Relaxed structures from a DFT study of CH3CH(CH3)NCH adsorbed on Ni/Si-terminated NiSi(111)

They can include metastable forms and reference structures, such as a clean host or a free molecule. Learned potentials proposed many of the starting structures, and made any amorphous part.

A slab (C4H8NNi42Si48), relaxed in rev-vdW-DF2 with the first 51 atoms held:
103
Lattice="12.2077 0 0 -3.6401 9.4845 0 0 0 25" pbc="T T F"
Si 10.925 0.632 6
Si 5.643 3.794 6
Si 0.36 6.955 6
Ni 10.224 2.833 6.214
Ni 4.942 5.995 6.214
Ni -0.341 9.156 6.214
Si 5.426 0.475 6.349
Si 0.144 3.637 6.349
Si 7.069 6.798 6.349
Si 1.746 1.488 6.425
Si 8.671 4.65 6.425
Si 3.389 7.811 6.425
Ni 3.874 2.291 6.56
Ni -1.409 5.453 6.56
Ni 5.516 8.614 6.56
Si 8.455 1.331 6.774
Si 3.172 4.492 6.774
Si -2.11 7.654 6.774
Ni 6.365 2.25 7.511
Ni 1.083 5.412 7.511
Ni 8.008 8.573 7.511
Ni -0.119 1.743 7.78
Ni 6.806 4.905 7.78
Ni 1.523 8.066 7.78
Si 9.998 2.662 8.517
Si 4.716 5.824 8.517
Si -0.567 8.985 8.517
Ni 2.372 1.702 8.731
Ni 9.297 4.863 8.731
Ni 4.015 8.025 8.731
Si 6.102 0.357 8.942
Si 4.499 2.505 8.866
Si 0.82 3.518 8.942
Si -0.783 5.667 8.866
Si 7.745 6.68 8.942
Si 6.142 8.828 8.866
Ni 8.229 1.16 9.077
Ni 2.947 4.321 9.077
Ni -2.336 7.483 9.077
Si 0.603 0.2 9.291
Si 7.528 3.361 9.291
Si 2.246 6.522 9.291
Ni 10.721 1.119 10.028
Ni 5.438 4.28 10.028
Ni 0.156 7.441 10.028
Ni 4.236 0.612 10.296
Ni -1.046 3.773 10.296
Ni 5.879 6.934 10.296
Si 2.147 1.531 11.033
Si 9.072 4.692 11.033
Si 3.789 7.854 11.033
Ni 6.729 0.579 11.241
Ni 1.436 3.703 11.233
Ni 8.361 6.877 11.22
Si 8.868 1.347 11.418
Si 3.574 4.494 11.416
Si -1.719 7.639 11.424
Si 5.17 2.376 11.484
Si -0.117 5.518 11.503
Si 6.825 8.687 11.488
Ni 0.398 0.002 11.589
Ni 7.297 3.168 11.591
Ni 2.03 6.316 11.575
Si 1.374 8.546 11.72
Si -0.346 2.229 11.79
Si 6.621 5.392 11.796
Ni 4.5 6.281 12.531
Ni -0.771 9.416 12.477
Ni 9.738 3.145 12.559
Ni 3.264 2.591 12.845
Ni 4.94 8.932 12.846
Ni -1.995 5.797 12.901
Si 6.548 0.262 13.644
Si 1.236 3.403 13.633
Ni 0.448 5.65 13.745
Si 8.206 6.624 13.651
Ni 7.404 8.863 13.709
Ni 5.669 2.453 13.753
Si 0.943 0.268 13.938
Ni 1.28 8.086 13.851
Si 9.463 1.225 14.044
Ni -0.582 1.919 13.984
Si 7.815 3.173 13.952
Si 4.232 4.363 14.015
Ni 6.424 5.007 13.981
Si 2.604 6.234 13.954
Si -0.95 7.538 14.033
Si 4.088 0.844 14.204
Si 5.868 7.232 14.212
Si -1.125 4.102 14.259
C -1.585 8.937 15.298
N 3.209 0.283 15.634
H -2.143 8.627 16.195
H 5.504 1.368 16.75
H 1.552 8.299 16.93
C 3.622 0.31 17.047
H 4.1 2.438 17.007
C 4.559 1.484 17.307
H -0.058 7.617 17.265
C 0.61 8.465 17.477
H 2.696 0.468 17.635
H 4.806 1.537 18.377
H 0.824 8.472 18.556

A slab (C4H8NNi42Si48), relaxed in rev-vdW-DF2 with the first 51 atoms held:
103
Lattice="12.2077 0 0 -3.6401 9.4845 0 0 0 25" pbc="T T F"
Si 10.925 0.632 6
Si 5.643 3.794 6
Si 0.36 6.955 6
Ni 10.224 2.833 6.214
Ni 4.942 5.995 6.214
Ni -0.341 9.156 6.214
Si 5.426 0.475 6.349
Si 0.144 3.637 6.349
Si 7.069 6.798 6.349
Si 1.746 1.488 6.425
Si 8.671 4.65 6.425
Si 3.389 7.811 6.425
Ni 3.874 2.291 6.56
Ni -1.409 5.453 6.56
Ni 5.516 8.614 6.56
Si 8.455 1.331 6.774
Si 3.172 4.492 6.774
Si -2.11 7.654 6.774
Ni 6.365 2.25 7.511
Ni 1.083 5.412 7.511
Ni 8.008 8.573 7.511
Ni -0.119 1.743 7.78
Ni 6.806 4.905 7.78
Ni 1.523 8.066 7.78
Si 9.998 2.662 8.517
Si 4.716 5.824 8.517
Si -0.567 8.985 8.517
Ni 2.372 1.702 8.731
Ni 9.297 4.863 8.731
Ni 4.015 8.025 8.731
Si 6.102 0.357 8.942
Si 4.499 2.505 8.866
Si 0.82 3.518 8.942
Si -0.783 5.667 8.866
Si 7.745 6.68 8.942
Si 6.142 8.828 8.866
Ni 8.229 1.16 9.077
Ni 2.947 4.321 9.077
Ni -2.336 7.483 9.077
Si 0.603 0.2 9.291
Si 7.528 3.361 9.291
Si 2.246 6.522 9.291
Ni 10.721 1.119 10.028
Ni 5.438 4.28 10.028
Ni 0.156 7.441 10.028
Ni 4.236 0.612 10.296
Ni -1.046 3.773 10.296
Ni 5.879 6.934 10.296
Si 2.147 1.531 11.033
Si 9.072 4.692 11.033
Si 3.789 7.854 11.033
Ni 6.729 0.579 11.242
Ni 1.436 3.703 11.23
Ni 8.361 6.877 11.22
Si 8.868 1.349 11.419
Si 3.574 4.494 11.415
Si -1.72 7.639 11.423
Si 5.169 2.376 11.485
Si -0.118 5.517 11.505
Si 6.825 8.687 11.488
Ni 0.397 0.002 11.589
Ni 7.297 3.168 11.591
Ni 2.029 6.316 11.575
Si 1.376 8.544 11.72
Si -0.347 2.23 11.79
Si 6.619 5.393 11.797
Ni 4.498 6.282 12.532
Ni -0.768 9.415 12.474
Ni 9.736 3.148 12.561
Ni 3.263 2.592 12.843
Ni 4.939 8.933 12.844
Ni -1.996 5.804 12.906
Si 6.552 0.267 13.646
Si 1.234 3.407 13.628
Ni 0.447 5.655 13.749
Si 8.202 6.627 13.651
Ni 7.398 8.866 13.71
Ni 5.667 2.458 13.757
Si 0.935 0.27 13.938
Ni 1.281 8.091 13.856
Si 9.46 1.227 14.045
Ni -0.586 1.923 13.983
Si 7.814 3.175 13.953
Si 4.23 4.364 14.016
Ni 6.423 5.009 13.982
Si 2.603 6.237 13.956
Si -0.946 7.545 14.029
Si 4.098 0.84 14.196
Si 5.864 7.234 14.215
Si -1.126 4.105 14.261
C -1.581 8.937 15.292
N 3.232 0.26 15.624
H -2.124 8.614 16.194
H 5.122 1.959 16.708
H 2.663 2.732 16.744
C 3.374 0.696 17.022
H 5.507 0.262 17.104
H 1.363 1.562 17.085
C 4.817 1.091 17.317
C 2.399 1.838 17.333
H -0.525 9.309 17.654
H 4.92 1.373 18.375
H 2.44 2.101 18.401

A slab (C4H8NNi42Si48), relaxed in rev-vdW-DF2 with the first 51 atoms held:
103
Lattice="12.2077 0 0 -3.6401 9.4845 0 0 0 25" pbc="T T F"
Si 10.925 0.632 6
Si 5.643 3.794 6
Si 0.36 6.955 6
Ni 10.224 2.833 6.214
Ni 4.942 5.995 6.214
Ni -0.341 9.156 6.214
Si 5.426 0.475 6.349
Si 0.144 3.637 6.349
Si 7.069 6.798 6.349
Si 1.746 1.488 6.425
Si 8.671 4.65 6.425
Si 3.389 7.811 6.425
Ni 3.874 2.291 6.56
Ni -1.409 5.453 6.56
Ni 5.516 8.614 6.56
Si 8.455 1.331 6.774
Si 3.172 4.492 6.774
Si -2.11 7.654 6.774
Ni 6.365 2.25 7.511
Ni 1.083 5.412 7.511
Ni 8.008 8.573 7.511
Ni -0.119 1.743 7.78
Ni 6.806 4.905 7.78
Ni 1.523 8.066 7.78
Si 9.998 2.662 8.517
Si 4.716 5.824 8.517
Si -0.567 8.985 8.517
Ni 2.372 1.702 8.731
Ni 9.297 4.863 8.731
Ni 4.015 8.025 8.731
Si 6.102 0.357 8.942
Si 4.499 2.505 8.866
Si 0.82 3.518 8.942
Si -0.783 5.667 8.866
Si 7.745 6.68 8.942
Si 6.142 8.828 8.866
Ni 8.229 1.16 9.077
Ni 2.947 4.321 9.077
Ni -2.336 7.483 9.077
Si 0.603 0.2 9.291
Si 7.528 3.361 9.291
Si 2.246 6.522 9.291
Ni 10.721 1.119 10.028
Ni 5.438 4.28 10.028
Ni 0.156 7.441 10.028
Ni 4.236 0.612 10.296
Ni -1.046 3.773 10.296
Ni 5.879 6.934 10.296
Si 2.147 1.531 11.033
Si 9.072 4.692 11.033
Si 3.789 7.854 11.033
Ni 6.743 0.564 11.209
Ni 1.441 3.702 11.222
Ni 8.337 6.878 11.331
Si 8.868 1.351 11.402
Si 3.576 4.494 11.407
Si -1.728 7.664 11.405
Si 5.172 2.363 11.496
Si -0.091 5.527 11.457
Si 6.821 8.694 11.495
Ni 7.307 3.167 11.58
Ni 2.026 6.332 11.574
Ni -3.248 9.483 11.597
Si -0.341 2.228 11.793
Si 6.577 5.368 11.794
Si 1.357 8.56 11.776
Ni 4.468 6.293 12.517
Ni -0.794 9.457 12.55
Ni 9.755 3.131 12.559
Ni -1.971 5.746 12.8
Ni 4.935 8.951 12.845
Ni 3.275 2.622 12.859
Si 6.548 0.312 13.606
Si 1.248 3.477 13.617
Ni 5.7 2.549 13.729
Ni 0.445 5.689 13.713
Si 8.294 6.309 13.849
Ni 7.369 8.86 13.764
Si 0.976 0.343 13.903
Si -0.997 7.507 13.9
Si 9.475 1.241 14.044
Ni -0.566 1.95 14.005
Si 7.833 3.212 13.957
Si 4.186 4.423 14.047
Ni 6.398 5.035 14.005
Si 2.575 6.368 13.953
Ni 1.157 8.202 13.966
Si 5.785 7.226 14.162
Si 4.199 0.919 14.25
Si -1.129 4.132 14.276
C 8.572 7.771 14.99
N -2.274 8.337 15.079
H 8.072 7.757 15.966
H -0.73 8.952 16.335
C -1.747 8.546 16.486
H 1.026 1.051 16.719
H -1.006 6.501 16.651
C -1.637 7.208 17.21
C 1.071 0.089 17.253
H 9.583 6.746 17.363
H 8.607 9.234 17.43
H 1.541 0.262 18.232
H -1.178 7.365 18.196

A slab (C4H8NNi42Si48), relaxed in rev-vdW-DF2 with the first 51 atoms held:
103
Lattice="12.2077 0 0 -3.6401 9.4845 0 0 0 25" pbc="T T F"
Si 10.925 0.632 6
Si 5.643 3.794 6
Si 0.36 6.955 6
Ni 10.224 2.833 6.214
Ni 4.942 5.995 6.214
Ni -0.341 9.156 6.214
Si 5.426 0.475 6.349
Si 0.144 3.637 6.349
Si 7.069 6.798 6.349
Si 1.746 1.488 6.425
Si 8.671 4.65 6.425
Si 3.389 7.811 6.425
Ni 3.874 2.291 6.56
Ni -1.409 5.453 6.56
Ni 5.516 8.614 6.56
Si 8.455 1.331 6.774
Si 3.172 4.492 6.774
Si -2.11 7.654 6.774
Ni 6.365 2.25 7.511
Ni 1.083 5.412 7.511
Ni 8.008 8.573 7.511
Ni -0.119 1.743 7.78
Ni 6.806 4.905 7.78
Ni 1.523 8.066 7.78
Si 9.998 2.662 8.517
Si 4.716 5.824 8.517
Si -0.567 8.985 8.517
Ni 2.372 1.702 8.731
Ni 9.297 4.863 8.731
Ni 4.015 8.025 8.731
Si 6.102 0.357 8.942
Si 4.499 2.505 8.866
Si 0.82 3.518 8.942
Si -0.783 5.667 8.866
Si 7.745 6.68 8.942
Si 6.142 8.828 8.866
Ni 8.229 1.16 9.077
Ni 2.947 4.321 9.077
Ni -2.336 7.483 9.077
Si 0.603 0.2 9.291
Si 7.528 3.361 9.291
Si 2.246 6.522 9.291
Ni 10.721 1.119 10.028
Ni 5.438 4.28 10.028
Ni 0.156 7.441 10.028
Ni 4.236 0.612 10.296
Ni -1.046 3.773 10.296
Ni 5.879 6.934 10.296
Si 2.147 1.531 11.033
Si 9.072 4.692 11.033
Si 3.789 7.854 11.033
Ni 6.734 0.56 11.211
Ni 1.437 3.729 11.239
Ni 8.351 6.891 11.275
Si 8.866 1.361 11.404
Si 3.568 4.495 11.401
Si -1.709 7.652 11.418
Si 5.179 2.365 11.474
Si -0.097 5.529 11.507
Si 6.813 8.709 11.46
Ni 0.378 0.005 11.587
Ni 7.309 3.167 11.574
Ni 2.041 6.352 11.601
Si -0.314 2.228 11.791
Si 6.622 5.379 11.768
Si 1.325 8.561 11.783
Ni -0.806 9.444 12.535
Ni 9.781 3.147 12.551
Ni 4.466 6.273 12.562
Ni 3.294 2.571 12.826
Ni 4.924 8.952 12.804
Ni -1.979 5.769 12.88
Si 6.561 0.285 13.606
Si 1.295 3.429 13.634
Ni 5.737 2.503 13.703
Ni 0.502 5.683 13.748
Si 8.157 6.571 13.675
Ni 7.34 8.801 13.711
Si 0.92 0.004 13.94
Si 7.867 3.193 13.933
Ni 6.42 4.999 13.943
Si 9.511 1.23 13.991
Ni -0.489 1.843 13.982
Si 4.223 4.324 13.97
Ni 1.13 8.189 13.959
Si 2.661 6.378 14.078
Si -1.058 7.553 14.053
Si 4.2 0.891 14.229
Si -1.045 4.067 14.242
Si 5.721 7.261 14.209
C 3.495 6.868 15.688
N 4.76 7.238 15.797
H 2.922 6.811 16.627
H 7.408 7.752 16.616
H 9.38 0.207 16.688
H 6.883 6.11 17.085
C 5.298 7.609 17.139
H 4.058 9.402 17.215
C 6.752 7.182 17.294
C 5.106 9.107 17.373
H 4.683 7.05 17.865
H 7.08 7.382 18.324
H 5.391 9.364 18.404

A slab (C4H8NNi42Si48), relaxed in rev-vdW-DF2 with the first 51 atoms held:
103
Lattice="12.2077 0 0 -3.6401 9.4845 0 0 0 25" pbc="T T F"
Si 10.925 0.632 6
Si 5.643 3.794 6
Si 0.36 6.955 6
Ni 10.224 2.833 6.214
Ni 4.942 5.995 6.214
Ni -0.341 9.156 6.214
Si 5.426 0.475 6.349
Si 0.144 3.637 6.349
Si 7.069 6.798 6.349
Si 1.746 1.488 6.425
Si 8.671 4.65 6.425
Si 3.389 7.811 6.425
Ni 3.874 2.291 6.56
Ni -1.409 5.453 6.56
Ni 5.516 8.614 6.56
Si 8.455 1.331 6.774
Si 3.172 4.492 6.774
Si -2.11 7.654 6.774
Ni 6.365 2.25 7.511
Ni 1.083 5.412 7.511
Ni 8.008 8.573 7.511
Ni -0.119 1.743 7.78
Ni 6.806 4.905 7.78
Ni 1.523 8.066 7.78
Si 9.998 2.662 8.517
Si 4.716 5.824 8.517
Si -0.567 8.985 8.517
Ni 2.372 1.702 8.731
Ni 9.297 4.863 8.731
Ni 4.015 8.025 8.731
Si 6.102 0.357 8.942
Si 4.499 2.505 8.866
Si 0.82 3.518 8.942
Si -0.783 5.667 8.866
Si 7.745 6.68 8.942
Si 6.142 8.828 8.866
Ni 8.229 1.16 9.077
Ni 2.947 4.321 9.077
Ni -2.336 7.483 9.077
Si 0.603 0.2 9.291
Si 7.528 3.361 9.291
Si 2.246 6.522 9.291
Ni 10.721 1.119 10.028
Ni 5.438 4.28 10.028
Ni 0.156 7.441 10.028
Ni 4.236 0.612 10.296
Ni -1.046 3.773 10.296
Ni 5.879 6.934 10.296
Si 2.147 1.531 11.033
Si 9.072 4.692 11.033
Si 3.789 7.854 11.033
Ni 1.458 3.724 11.204
Ni 8.361 6.86 11.227
Ni 6.697 0.571 11.36
Si 8.847 1.345 11.417
Si 3.585 4.5 11.408
Si -1.711 7.632 11.412
Si 5.179 2.378 11.51
Si -0.112 5.515 11.508
Si 6.823 8.689 11.456
Ni 7.319 3.169 11.616
Ni 2.023 6.32 11.578
Ni -3.258 9.483 11.567
Si -0.275 2.229 11.771
Si 6.578 5.392 11.783
Si 1.298 8.521 11.788
Ni 9.82 3.136 12.502
Ni -0.819 9.435 12.489
Ni 4.461 6.286 12.557
Ni 3.28 2.615 12.849
Ni 4.943 8.912 12.808
Ni -2.009 5.763 12.88
Si 1.264 3.474 13.609
Si 8.163 6.612 13.619
Ni 0.412 5.694 13.747
Ni 7.37 8.833 13.7
Si 6.637 0.055 13.834
Ni 5.733 2.482 13.785
Si 0.936 0.011 13.948
Si 9.575 1.181 13.933
Si 7.982 3.576 13.863
Ni -0.466 1.858 13.958
Si 4.201 4.378 14.044
Ni 6.353 5.097 13.975
Si 2.551 6.346 13.958
Ni 1.138 8.188 14.009
Si 4.117 0.875 14.115
Si -1.084 7.579 14.057
Si -1.091 4.045 14.284
Si 5.791 7.286 14.26
C 8.246 2.035 15.031
N 6.932 1.39 15.107
H 8.662 2.292 16.017
H 5.448 0.674 16.377
C 6.434 1.155 16.506
H 5.57 3.139 16.72
H 3.792 8.709 16.681
C 7.347 0.171 17.238
C 6.232 2.457 17.272
H 8.36 0.577 17.384
H 7.183 2.98 17.457
H 5.777 2.238 18.248
H 3.29 9.433 18.231
